Relaxed structures: Fm-3m TaN(100) on Fd-3m Si(100)

8 cells of TaN(100) on 5 of Si(100), with [010] along [01-3]; the film is strained by −2.2% and −2.2% in the plane and +1.3% along its normal. The learned potential PET-MAD placed the film on the substrate, for up to three pairs of terminations. DFT then relaxed up to 6 Å on each side of the interface, with the rest of the substrate held and the rest of the film rigid, and the same atoms of each slab alone.

The strained slab of Fm-3m TaN(100) alone (48 N and 48 Ta atoms), relaxed in r2SCAN+rVV10:
96
Lattice="3.8403 7.6806 0 -7.6806 3.8403 0 0 0 25.6" pbc="T T F"
N -1.305 1.075 6.88
N -5.145 2.995 6.88
N -2.264 3.954 6.88
N 0.616 4.915 6.88
N -6.104 5.875 6.88
N -3.225 6.835 6.88
N -0.343 7.795 6.879
N -4.184 9.715 6.88
Ta -3.224 2.034 7.344
Ta -0.344 2.994 7.344
Ta -7.064 3.955 7.344
Ta -4.184 4.915 7.344
Ta -1.303 5.875 7.344
Ta 1.576 6.835 7.344
Ta -5.144 7.795 7.344
Ta -2.264 8.755 7.344
Ta -1.305 1.076 9.235
Ta -5.146 2.997 9.235
Ta -2.264 3.955 9.235
Ta 0.615 4.917 9.235
Ta -6.104 5.875 9.235
Ta -3.226 6.837 9.235
Ta -0.343 7.795 9.235
Ta -4.184 9.715 9.235
N -3.227 2.036 9.539
N -0.341 2.994 9.539
N -7.067 3.956 9.539
N -4.182 4.915 9.54
N -1.307 5.876 9.539
N 1.579 6.835 9.54
N -5.147 7.797 9.539
N -2.262 8.755 9.539
N -1.306 1.076 11.488
N -5.146 2.997 11.488
N -2.261 3.953 11.488
N 0.614 4.917 11.488
N -6.101 5.873 11.488
N -3.226 6.837 11.488
N -0.34 7.793 11.488
N -4.181 9.714 11.488
Ta -3.227 2.036 11.852
Ta -0.339 2.994 11.852
Ta -7.067 3.957 11.852
Ta -4.179 4.914 11.852
Ta -1.307 5.877 11.852
Ta 1.581 6.834 11.852
Ta -5.147 7.797 11.852
Ta -2.259 8.754 11.851
Ta -1.309 1.075 13.788
Ta -5.15 2.995 13.788
Ta -2.269 3.955 13.788
Ta 0.611 4.915 13.788
Ta -6.11 5.875 13.788
Ta -3.229 6.835 13.788
Ta -0.349 7.795 13.788
Ta -4.19 9.715 13.788
N -3.232 2.035 14.068
N -0.352 2.995 14.068
N -7.072 3.956 14.068
N -4.192 4.916 14.068
N -1.312 5.876 14.068
N 1.569 6.836 14.068
N -5.152 7.796 14.068
N -2.272 8.756 14.068
N -1.293 1.079 16.049
N -5.133 2.999 16.049
N -2.253 3.959 16.049
N 0.627 4.919 16.049
N -6.094 5.879 16.049
N -3.213 6.84 16.049
N -0.333 7.8 16.049
N -4.173 9.72 16.049
Ta -3.212 2.037 16.324
Ta -0.332 2.997 16.324
Ta -7.052 3.957 16.324
Ta -4.172 4.917 16.324
Ta -1.292 5.877 16.324
Ta 1.588 6.838 16.324
Ta -5.132 7.798 16.324
Ta -2.252 8.758 16.324
Ta -1.297 1.064 18.262
Ta -5.138 2.984 18.262
Ta -2.258 3.944 18.262
Ta 0.623 4.904 18.262
Ta -6.098 5.864 18.262
Ta -3.217 6.824 18.262
Ta -0.337 7.784 18.262
Ta -4.178 9.704 18.262
N -3.217 2.025 18.638
N -0.337 2.985 18.638
N -7.058 3.945 18.638
N -4.177 4.905 18.638
N -1.297 5.865 18.638
N 1.583 6.825 18.638
N -5.138 7.785 18.638
N -2.257 8.745 18.638
